Relaxed structures: amorphous In72Sn22Zn6 oxide

A learned potential made each cell by melting and quenching, and DFT then relaxed it at 0 K.

A cell of the glass, with its volume free (In28O62Sn9Zn2), relaxed in r2SCAN+rVV10:
101
Lattice="10.996 0 0 0 10.996 0 0 0 10.996" pbc="T T T"
O 7.015 4.23 0.037
O 3.849 3.751 0.269
In 9.072 7.364 0.485
In 6.122 8.619 0.627
O 1.415 2.265 0.829
O 4.963 6.052 0.816
O 9.202 0.591 0.993
O 5.788 10.744 1.023
O 8.156 9.152 1.106
Sn 5.502 4.074 1.349
In 9.043 4.237 1.43
Zn 4.08 0.987 1.495
Sn 7.221 1.122 1.565
In 1.361 9.605 1.681
O 8.136 6.072 1.884
O 5.498 2.186 2.029
O 2.23 5.596 1.966
O 10.654 8.126 1.957
In 1.493 3.631 2.394
O 7.943 2.855 2.478
O 5.406 8.251 2.516
O 3.03 10.769 2.481
O 2.502 8.169 2.629
O 10.667 4.699 2.684
In 4.042 6.57 2.712
In 9.41 9.91 2.69
O 0.281 10.708 3.088
O 3.051 2.475 3.228
O 4.994 4.718 3.199
O 7.868 0.283 3.335
In 0.768 6.947 3.364
Sn 4.106 9.412 3.583
In 8.02 6.673 3.809
O 0.526 2.591 4.112
In 1.662 0.818 4.202
O 8.586 8.625 4.248
In 7.882 2.129 4.514
Sn 4.303 3.321 4.51
O 5.488 10.61 4.495
O 1.51 5.383 4.616
O 4.007 7.584 4.571
Sn 10.751 4.286 4.834
O 9.867 6.185 4.753
O 0.626 8.225 5.139
O 2.961 10.269 5.095
O 8.866 3.79 5.216
O 6.786 5.989 5.286
In 7.463 10.074 5.279
O 6.037 2.813 5.374
O 3.47 1.894 5.867
O 8.364 0.809 6.013
O 4.067 4.74 6.04
In 5.166 6.992 6.097
In 9.935 7.716 6.199
O 0.739 0.46 6.294
In 1.801 9.257 6.441
In 4.637 10.924 6.391
In 2.149 5.58 6.633
O 6.16 9.04 6.586
In 7.86 4.867 6.725
O 0.701 3.983 6.785
O 8.919 9.365 7.021
In 1.679 2.154 7.085
O 3.052 7.433 7.052
Zn 9.848 0.244 7.174
In 4.995 3.022 7.342
O 8.505 6.731 7.484
O 0.36 6.503 7.728
O 5.473 1.056 7.907
O 9.142 3.849 8.03
O 3.429 9.902 7.964
O 5.718 7.157 8.131
Sn 7.477 8.315 8.19
O 0.73 9.419 8.214
O 3.194 3.097 8.295
O 6.493 4.144 8.253
Sn 3.84 7.921 8.855
O 9.469 0.955 9.045
In 10.706 4.7 8.982
O 1.215 1.528 9.11
O 3.907 5.929 9.282
Sn 0.267 7.794 9.288
O 7.006 9.855 9.338
In 8.051 2.777 9.393
In 2.072 10.59 9.452
O 9.471 8.579 9.659
In 5.419 0.141 9.799
In 5.973 5.652 9.754
O 1.479 4.397 9.957
O 2.103 7.788 10.127
Sn 2.586 2.703 10.159
O 7.211 7.272 10.255
O 4.541 9.088 10.291
In 8.74 10.417 10.283
O 10.529 6.266 10.445
O 3.54 0.878 10.503
O 6.99 1.454 10.512
O 9.736 3.363 10.68
In 10.763 1.476 10.813
O 0.645 10.398 10.931
In 2.717 5.765 10.953

A cell of the glass, with its volume free (In28O62Sn9Zn2), relaxed in r2SCAN+rVV10:
101
Lattice="10.9009 0 0 0 10.9009 0 0 0 10.9009" pbc="T T T"
O 6.97 7.932 0.111
O 0.035 4.142 0.192
O 2.005 9.57 0.152
In 6.75 2.019 0.364
In 8.92 4.136 0.722
In 5.904 5.716 0.662
In 8.989 10.731 0.692
O 4.013 4.402 0.836
O 1.504 6.66 0.806
O 4.157 6.991 0.794
Zn 3.712 2.464 0.882
O 5.137 9.541 1.055
O 8.809 1.99 1.327
O 6.727 3.817 1.532
O 2.112 1.641 1.58
Sn 1.175 10.669 1.667
O 5.138 1.556 1.844
In 10.278 7.34 1.76
O 10.456 9.467 1.881
Sn 2.956 5.819 1.987
In 6.805 8.535 2.177
O 9.5 5.275 2.383
O 7.874 10.39 2.445
O 6.269 6.507 2.631
In 4.477 10.634 2.632
O 1.888 4.384 2.802
O 8.615 7.757 3.123
O 2.532 10.131 3.12
O 0.213 0.867 3.159
In 9.363 2.135 3.302
In 5.704 2.992 3.379
O 0.607 7.214 3.409
O 3.271 7.05 3.589
In 1.699 2.349 3.686
In 7.917 5.645 3.793
O 5.493 9.223 3.807
In 0.284 5.267 3.861
In 9.225 9.655 3.901
O 7.772 3.455 4.149
O 5 4.786 4.24
O 10.761 3.295 4.321
O 3.635 2.565 4.36
In 1.86 8.528 4.353
In 5.087 7.033 4.543
O 6.273 1.338 4.653
O 9.068 0.913 5.002
O 0.067 9.474 5.047
O 9.609 5.628 5.253
O 6.878 6.573 5.496
In 6.12 10.284 5.544
Sn 3.692 4.178 5.628
O 1.775 4.912 5.69
O 8.074 9.255 5.735
Sn 7.676 2.239 5.855
In 0.019 0.379 5.953
O 1.289 1.963 5.996
In 8.789 7.157 6.303
O 2.403 8.387 6.365
O 4.267 0.321 6.455
In 0.015 3.901 6.548
O 5.112 8.601 6.453
O 4.086 5.987 6.56
O 9.101 3.035 7.005
O 6.417 3.348 7.057
O 7.132 0.65 7.174
In 2.014 6.542 7.273
O 3.712 3.164 7.427
Sn 3.636 9.618 7.527
In 5.725 6.944 7.601
O 0.162 5.605 7.771
In 8.412 9.964 7.786
O 10.125 0.236 7.924
In 5.34 1.587 7.902
In 2.222 1.733 7.876
O 9.539 8.133 7.921
O 7.796 6.099 8.007
O 1.921 10.6 8.064
Zn 9.607 2.012 8.612
O 0.532 2.758 8.593
O 6.902 8.658 8.569
Sn 7.151 4.272 8.762
O 1.317 7.891 9.033
O 4.704 10.804 9.009
O 4.22 8.287 9.102
O 5.492 5.505 9.166
O 2.591 5.764 9.265
In 0.394 9.754 9.335
In 3.889 4.189 9.416
O 5.669 2.87 9.627
Sn 8.409 7.465 9.588
O 8.358 2.935 9.744
In 0.521 5.716 9.816
O 2.908 2.375 9.932
O 9.278 9.416 9.997
Sn 5.818 9.537 10.103
O 7.168 0.166 10.449
O 7.712 5.411 10.478
Sn 2.764 7.769 10.454
In 0.951 2.404 10.707
O 9.9 6.81 10.707
O 0.069 0.524 10.877

A cell of the glass, with its volume free (In28O60Sn8Zn2), relaxed in r2SCAN+rVV10:
98
Lattice="11.0094 0 0 0 11.0094 0 0 0 11.0094" pbc="T T T"
O 0.894 5.223 0.027
O 3.27 2.438 0.078
Sn 4.765 6.847 0.075
In 2.182 8.919 0.11
In 10.571 0.612 0.22
O 9.025 4.695 0.263
Sn 7.006 0.081 0.411
In 1.427 3.268 0.444
In 9.44 8.923 0.534
O 6.188 3.573 0.699
Sn 3.373 0.69 1.064
O 8.401 1.475 1.14
O 10.042 7.031 1.083
O 1.183 1.342 1.421
O 3.911 5.69 1.457
O 4.731 8.321 1.482
O 5.375 0.468 1.592
O 6.862 6.515 1.62
O 7.666 9.575 1.587
O 2.534 10.063 1.788
Zn 8.598 5.801 1.856
O 1.595 7.676 1.908
O 10.272 10.346 1.982
In 5.688 4.866 2.232
In 0.643 5.868 2.315
O 1.392 3.898 2.464
In 6.467 8.314 2.731
O 3.359 1.717 2.815
In 3.429 7.405 2.976
In 8.964 0.67 3.111
In 0.979 9.589 3.105
O 9.832 5.263 3.171
In 5.326 1.623 3.432
Sn 1.465 2.101 3.356
O 10.386 2.172 3.652
O 5.353 3.653 3.817
O 5.157 6.419 3.858
O 7.125 0.843 4.1
O 2.263 5.981 4.236
O 10.762 8.296 4.244
O 1.311 0.323 4.321
O 7.803 7.762 4.415
O 2.562 8.736 4.407
O 5.496 9.163 4.518
In 9.801 3.872 4.662
In 4.009 4.865 4.965
O 9.491 10.771 4.993
O 2.479 3.166 5.191
O 4.483 0.816 5.306
Sn 9.157 8.86 5.363
In 1.139 7.299 5.5
In 5.94 7.406 5.565
In 6.288 10.684 5.733
O 10.919 5.467 5.787
O 8.176 4.225 5.916
In 3.073 9.973 5.992
In 0.169 0.656 6.052
Zn 1.23 4.174 6.29
O 10.747 2.686 6.371
O 4.329 6.384 6.521
Sn 3.575 2.086 6.588
O 4.923 3.651 6.589
O 2.154 0.684 6.895
In 9.092 5.903 6.881
O 9.941 7.817 6.861
O 7.746 9.493 6.921
O 1.614 8.719 6.962
In 7.058 2.999 7.16
O 7.108 6.677 7.18
O 6.741 0.978 7.288
O 4.764 9.872 7.29
O 10.372 10.765 7.751
In 5.394 5.545 8.088
O 1.599 4.103 8.168
In 8.433 0.233 8.294
In 10.633 3.148 8.42
In 0.079 8.902 8.404
O 4.188 1.792 8.455
O 9.628 4.982 8.624
O 8.675 2.311 8.685
In 7.275 8.246 8.676
O 6.536 3.98 8.906
Sn 4.921 10.998 8.951
O 0.527 7.036 9.175
In 2.143 5.778 9.341
O 6.06 6.885 9.635
O 4.067 5.059 9.68
O 9.04 7.846 9.693
O 6.368 9.818 9.755
O 3.183 7.529 10.05
O 6.213 1.341 10.054
In 4.889 3.132 10.073
O 0.03 2.327 10.223
Sn 10.089 6.079 10.253
O 3.502 10.592 10.33
O 8.808 10.683 10.301
O 0.337 9.668 10.452
In 7.907 3.149 10.558

A cell of the glass, with its volume free (In28O62Sn9Zn2), relaxed in r2SCAN+rVV10:
101
Lattice="10.927 0 0 0 10.927 0 0 0 10.927" pbc="T T T"
In 8.377 3.66 0.017
O 10.684 10.823 0.049
In 5.259 4.296 0.103
O 0.163 8.041 0.072
O 10.31 2.794 0.346
O 7.714 10.304 0.422
O 2.59 9.14 0.646
O 9.299 5.304 0.986
O 3.084 0.91 1.067
In 1.989 4.526 1.115
In 9.59 9.338 1.12
O 3.129 6.387 1.154
O 6.921 2.806 1.314
O 5.12 8.495 1.369
O 3.853 3.759 1.508
O 5.967 5.724 1.564
In 7.778 6.588 1.709
Sn 3.985 10.134 1.715
O 5.612 0.428 1.819
In 1.52 7.603 1.753
In 10.656 1.395 1.87
Zn 4.118 2.098 2.3
O 1.029 3.097 2.546
O 0.879 5.789 2.528
O 9.188 0.039 2.557
In 4.691 6.786 2.747
O 8.177 8.439 2.69
O 0.084 8.752 2.709
In 10.197 4.508 2.924
In 7.176 10.32 2.858
O 9.243 2.689 3.305
In 7.111 2.603 3.403
O 2.95 10.385 3.392
O 8.69 5.867 3.565
O 0.616 0.816 3.743
O 3.028 7.454 3.696
O 4.832 1.795 4.074
In 9.682 7.824 4.113
O 5.432 9.734 4.087
In 1.089 9.728 4.278
O 7.462 0.818 4.538
O 6.273 4.162 4.463
O 6.12 6.937 4.491
Sn 1.386 2.768 4.616
O 2.953 4.109 4.552
In 1.929 5.973 4.689
In 9.574 0.906 4.892
O 0.285 4.602 4.922
Sn 3.938 0.172 4.985
O 0.737 7.718 5.182
Sn 7.526 5.551 5.257
O 9.928 9.679 5.282
Sn 5.761 8.537 5.646
In 4.634 3.331 5.671
O 2.85 1.722 5.843
O 8.909 7.061 5.882
O 0.139 1.943 5.972
O 2.328 10.028 5.989
O 8.72 4.163 6.217
O 7.363 9.233 6.558
O 5.011 10.539 6.592
In 6.923 0.538 6.655
In 10.386 5.282 6.839
O 6.177 2.446 6.91
O 4.406 7.897 6.923
O 1.948 6.174 6.975
O 8.914 0.603 7.067
O 6.819 5.631 7.118
In 1.784 8.208 7.073
Sn 9.363 8.77 7.093
In 1.326 0.698 7.183
O 4.1 4.441 7.356
O 0.898 3.92 7.693
O 0.299 9.664 7.863
In 7.493 3.704 7.972
In 5.156 6.214 8.009
O 10.272 7.084 8.056
Zn 4.213 9.75 8.289
Sn 2.476 4.875 8.467
O 2.665 0.09 8.778
O 0.273 1.461 8.837
O 8.651 9.435 8.889
O 2.738 8.391 8.978
O 9.455 4.422 9.051
In 9.421 0.48 9.15
Sn 0.205 3.324 9.509
O 5.716 7.611 9.499
O 8.002 1.954 9.572
O 5.622 10.379 9.567
O 3.932 5.63 9.668
O 6.873 4.649 9.794
O 2.253 3.27 9.948
In 1.225 9.639 9.929
In 3.32 1.535 10.041
O 5.12 2.407 10.035
Sn 7.038 8.963 10.007
In 10.03 6.45 10.077
O 0.936 5.275 10.184
In 3.918 7.605 10.594
In 6.486 1.088 10.842
O 8.348 7.663 10.903
